Relaxed crystal structures

NaZn(OH)3 (P42bc), relaxed in r2SCAN:
{"group": "P4_2bc", "cell": {"a": 10.767, "c": 5.235}, "sites": [["Na", "8c", 0.0921, 0.1196, 0], ["Zn", "8c", 0.0556, 0.3076, 0.4678], ["O", "8c", 0.0661, 0.3305, 0.0889], ["O", "8c", 0.0991, 0.1327, 0.5272], ["O", "8c", 0.1223, 0.6858, 0.5325], ["H", "8c", 0.0173, 0.642, 0.0395], ["H", "8c", 0.1363, 0.811, 0.024], ["H", "8c", 0.1412, 0.6785, 0.7139]]}

ZnTiO3 (R3c), relaxed in r2SCAN:
{"group": "R3c", "cell": {"a": 5.083, "c": 13.75}, "sites": [["Zn", "6a", 0, 0, 0.283], ["Ti", "6a", 0, 0, 0.0034], ["O", "18b", 0.0429, 0.3434, 0.0659]]}

Li2ZnGeO4 (Pc), relaxed in r2SCAN:
{"group": "Pn", "cell": {"a": 6.329, "b": 5.422, "c": 5.028, "beta": 90.21}, "sites": [["Li", "2a", 0.75, 0.3282, 0], ["Li", "2a", 0.4985, 0.8361, -0.0004], ["Zn", "2a", 0.2461, 0.3342, 0.001], ["Ge", "2a", -0.0013, 0.8317, 0.0053], ["O", "2a", -0.0018, 0.8249, 0.3558], ["O", "2a", -0.0011, 0.1386, 0.8919], ["O", "2a", 0.2274, 0.6789, 0.891], ["O", "2a", 0.7696, 0.6778, 0.893]]}

Li5Zn4Ta7O24 (R3), relaxed in r2SCAN:
{"group": "R3", "cell": {"a": 10.327, "c": 13.898}, "sites": [["Zn", "3a", 0, 0, 0], ["Zn", "9b", 0.5133, 0.0202, 0.2787], ["Ta", "9b", 0.4976, -0.0013, 0.0023], ["Ta", "3a", 0, 0, 0.5017], ["Ta", "9b", 0.506, 0.011, 0.4972], ["Li", "3a", 0, 0, 0.2828], ["Li", "3a", 0, 0, 0.8007], ["Li", "9b", 0.501, -0.0083, 0.7734], ["O", "9b", 0.9682, 0.8117, 0.0629], ["O", "9b", 0.4742, 0.8282, 0.0715], ["O", "9b", 0.9823, 0.3287, 0.0675], ["O", "9b", 0.4798, 0.3351, 0.0696], ["O", "9b", 0.1668, 0.0115, 0.5719], ["O", "9b", 0.6773, 0.0259, 0.5681], ["O", "9b", 0.1646, 0.5184, 0.5591], ["O", "9b", 0.6733, 0.52, 0.5689]]}

ZnTa2O6 (R3), relaxed in r2SCAN:
{"group": "R3", "cell": {"a": 5.222, "c": 13.843}, "sites": [["Zn", "3a", 0, 0, 0.283], ["Ta", "3a", 0, 0, 0.0042], ["Ta", "3a", 0, 0, 0.5033], ["O", "9b", 0.0848, 0.3438, 0.0751], ["O", "9b", 0.6668, 0.9661, 0.578]]}

LiZnVO4 (Pc), relaxed in r2SCAN:
{"group": "Pn", "cell": {"a": 6.669, "b": 5.315, "c": 5.144, "beta": 89.66}, "sites": [["Li", "2a", 0.75, 0.3246, 0], ["Zn", "2a", 0.2454, 0.3273, 0.0024], ["V", "2a", -0.0013, 0.819, 0.005], ["O", "2a", -0.0042, 0.7683, 0.3342], ["O", "2a", 0.0033, 0.1356, 0.9362], ["O", "2a", 0.2054, 0.6721, 0.8785], ["O", "2a", 0.7924, 0.6759, 0.876]]}

LiZnVO4 (P21), relaxed in r2SCAN:
{"group": "P2_1", "cell": {"a": 6.222, "b": 5.076, "c": 6.259, "beta": 116.8}, "sites": [["V", "2a", 0.1655, 0, 0.832], ["Zn", "2a", 0.6615, -0.0035, 0.8277], ["Li", "2a", 0.1621, -0.0044, 0.3359], ["O", "2a", 0.3246, 0.9167, 0.6753], ["O", "2a", 0.1561, 0.3334, 0.8537], ["O", "2a", 0.6995, 0.3774, 0.8823], ["O", "2a", 0.1244, 0.3818, 0.3063]]}

Li2ZnGeO4 (Cmc21), relaxed in r2SCAN:
{"group": "Cmc2_1", "cell": {"a": 6.218, "b": 10.953, "c": 5.034}, "sites": [["Li", "8b", 0.2469, 0.083, 0], ["Zn", "4a", 0, 0.3326, 0.0023], ["Ge", "4a", 0, 0.1654, 0.5058], ["O", "4a", 0, 0.1666, 0.855], ["O", "4a", 0, 0.3187, 0.394], ["O", "8b", 0.2317, 0.0884, 0.391]]}

NaZnVO4 (Pc), relaxed in r2SCAN:
{"group": "Pn", "cell": {"a": 7.286, "b": 5.477, "c": 5.38, "beta": 89.78}, "sites": [["Na", "2a", 0.75, 0.3087, 0], ["Zn", "2a", 0.2463, 0.3082, 0.0101], ["V", "2a", -0.0013, 0.809, 0.0125], ["O", "2a", 0.9671, 0.7647, 0.3245], ["O", "2a", 0.0308, 0.1131, 0.9492], ["O", "2a", 0.1878, 0.6457, 0.9224], ["O", "2a", 0.8094, 0.7036, 0.8602]]}

KZnVO4 (Cc), relaxed in r2SCAN:
{"group": "Cc", "cell": {"a": 5.401, "b": 9.284, "c": 9.067, "beta": 90.08}, "sites": [["K", "4a", 0.06, 0.0037, 0.25], ["Zn", "4a", 0.0545, 0.6603, 0.9347], ["V", "4a", 0.0554, 0.3329, 0.0448], ["O", "4a", 0.1324, 0.3485, 0.2263], ["O", "4a", 0.8929, 0.4828, -0.0093], ["O", "4a", 0.8744, 0.1827, 0.0249], ["O", "4a", 0.324, 0.3176, 0.946]]}

RbZnVO4 (P31c), relaxed in r2SCAN:
{"group": "P31c", "cell": {"a": 5.454, "c": 9.345}, "sites": [["Rb", "2a", 0, 0, 0], ["Zn", "2b", "1/3", "2/3", 0.1891], ["V", "2b", "1/3", "2/3", 0.7996], ["O", "2b", "1/3", "2/3", 0.9818], ["O", "6c", 0.0273, 0.3769, 0.7422]]}

BaZnTiO4 (Cc), relaxed in r2SCAN:
{"group": "Cc", "cell": {"a": 5.538, "b": 9.164, "c": 9, "beta": 90.2}, "sites": [["Ba", "4a", 0.06, -0.0028, 0.25], ["Zn", "4a", 0.0588, 0.6578, 0.9315], ["Ti", "4a", 0.0582, 0.3266, 0.0326], ["O", "4a", 0.1623, 0.3386, 0.2222], ["O", "4a", 0.8721, 0.4852, -0.0126], ["O", "4a", 0.8754, 0.1616, 0.0216], ["O", "4a", 0.3251, 0.3144, 0.9173]]}

BaZnTiO4 (P1), relaxed in r2SCAN:
{"group": "P1", "cell": {"a": 5.4, "b": 9.442, "c": 10.385, "alpha": 116.19, "beta": 104.39, "gamma": 91.51}, "sites": [["Ba", "1a", 0, 0, 0], ["Ba", "1a", 0.2234, 0.2554, 0.4784], ["Ba", "1a", 0.516, 0.4977, 0.9599], ["Ba", "1a", 0.7763, 0.7418, 0.4847], ["Zn", "1a", 0.0956, 0.3984, 0.1337], ["Zn", "1a", 0.3627, 0.9997, 0.6438], ["Zn", "1a", 0.5989, 0.9225, 0.1911], ["Zn", "1a", 0.86, 0.5307, 0.6755], ["Ti", "1a", 0.1411, 0.7831, 0.26], ["Ti", "1a", 0.4131, 0.7439, 0.7782], ["Ti", "1a", 0.6546, 0.3126, 0.2655], ["Ti", "1a", 0.9125, 0.2141, 0.7435], ["O", "1a", 0.0078, 0.043, 0.6063], ["O", "1a", 0.046, 0.3905, 0.7384], ["O", "1a", 0.0641, 0.7402, 0.7449], ["O", "1a", 0.0649, 0.2348, 0.9276], ["O", "1a", 0.1906, 0.5915, 0.1243], ["O", "1a", 0.2712, 0.949, 0.2371], ["O", "1a", 0.2955, 0.8062, 0.4452], ["O", "1a", 0.3072, 0.3, 0.2431], ["O", "1a", 0.5077, 0.548, 0.6831], ["O", "1a", 0.5498, 0.8007, 0.9733], ["O", "1a", 0.5607, 0.204, 0.6992], ["O", "1a", 0.5659, 0.9001, 0.7529], ["O", "1a", 0.749, 0.4019, 0.1594], ["O", "1a", 0.7733, 0.1234, 0.2264], ["O", "1a", 0.7975, 0.7792, 0.2444], ["O", "1a", 0.8294, 0.438, 0.4601]]}

RbZnVO4 (Pna21), relaxed in r2SCAN:
{"group": "Pna2_1", "cell": {"a": 8.897, "b": 9.533, "c": 5.588}, "sites": [["Rb", "4a", 0.4997, 0.7641, 0.25], ["Zn", "4a", 0.2998, 0.4181, 0.2611], ["V", "4a", 0.2068, 0.0785, 0.2612], ["O", "4a", 0.0172, 0.0716, 0.2476], ["O", "4a", 0.2588, 0.2347, 0.3887], ["O", "4a", 0.2701, 0.9428, 0.4377], ["O", "4a", 0.2772, 0.0604, 0.9764]]}

RbZnVO4 (P21/c), relaxed in r2SCAN:
{"group": "P2_1/n", "cell": {"a": 5.595, "b": 8.88, "c": 9.531, "beta": 90.34}, "sites": [["Rb", "4e", 0.2346, 0.4992, 0.766], ["Zn", "4e", 0.2627, 0.3017, 0.4136], ["V", "4e", 0.2629, 0.2092, 0.0739], ["O", "4e", 0.2484, 0.0192, 0.0718], ["O", "4e", 0.3898, 0.2659, 0.2292], ["O", "4e", 0.4397, 0.268, 0.937], ["O", "4e", 0.9797, 0.2809, 0.0527]]}
